Relaxed structures from a DFT study of Ruddlesden-Popper Ba2HfO4; (001) film at +2% biaxial strain

They can include metastable forms, forms that only their symmetry keeps from distorting, and reference structures, such as a clean host or a free molecule. Many lattices were held, and may come from another functional. Learned potentials proposed many of the starting structures, and made any amorphous part.

A crystal, started in the Ruddlesden–Popper n = 1 structure (Ba2HfO4), relaxed in PBEsol while clamped as a (001) film:
{"group": "I4/mmm", "cell": {"a": 4.232, "c": 13.161}, "sites": [["Ba", "4e", 0, 0, 0.3538], ["Hf", "2a", 0, 0, 0], ["O", "4c", 0, 0.5, 0], ["O", "4e", 0, 0, 0.1581]]}

A crystal, started in the Ruddlesden–Popper n = 1 structure (Ba2HfO4), relaxed in PBEsol while clamped as a (001) film:
{"group": "P4_2/ncm", "origin": 2, "cell": {"a": 5.985, "c": 13.151}, "sites": [["Ba", "8i", 0.0054, 0.0054, 0.6464], ["Hf", "4d", 0, 0, 0], ["O", "4a", 0.25, 0.75, 0], ["O", "4e", 0.25, 0.25, 0.4912], ["O", "8i", 0.0171, 0.0171, 0.1579]]}

A crystal, started in the Ruddlesden–Popper n = 1 structure (Ba2HfO4), relaxed in r2SCAN+rVV10 while clamped as a (001) film:
{"group": "I4/mmm", "cell": {"a": 4.235, "c": 13.262}, "sites": [["Ba", "4e", 0, 0, 0.3533], ["Hf", "2a", 0, 0, 0], ["O", "4c", 0, 0.5, 0], ["O", "4e", 0, 0, 0.157]]}

A crystal, started in the Ruddlesden–Popper n = 1 structure (Ba2HfO4), relaxed in LDA while clamped as a (001) film:
{"group": "P4_2/ncm", "origin": 2, "cell": {"a": 5.936, "c": 13.038}, "sites": [["Ba", "8i", 0.0053, 0.0053, 0.6463], ["Hf", "4d", 0, 0, 0], ["O", "4a", 0.25, 0.75, 0], ["O", "4e", 0.25, 0.25, 0.491], ["O", "8i", 0.0177, 0.0177, 0.1582]]}
